Relaxed crystal structures

Sr(ClO4)2 (C2/m), relaxed in r2SCAN:
{"group": "C2/m", "cell": {"a": 12.504, "b": 5.057, "c": 4.822, "beta": 113.03}, "sites": [["Sr", "2a", 0, 0, 0], ["Cl", "4i", 0.1541, 0.5, 0.7002], ["O", "4i", 0.2772, 0.5, 0.8719], ["O", "4i", 0.0943, 0.5, 0.9067], ["O", "8j", 0.1213, 0.265, 0.5172]]}

Ba(ClO4)2 (C2/m), relaxed in r2SCAN:
{"group": "C2/m", "cell": {"a": 12.89, "b": 5.172, "c": 4.916, "beta": 111.06}, "sites": [["Ba", "2a", 0, 0, 0], ["Cl", "4i", 0.1523, 0.5, 0.7084], ["O", "4i", 0.2703, 0.5, 0.8601], ["O", "4i", 0.0964, 0.5, 0.9201], ["O", "8j", 0.1193, 0.27, 0.5322]]}
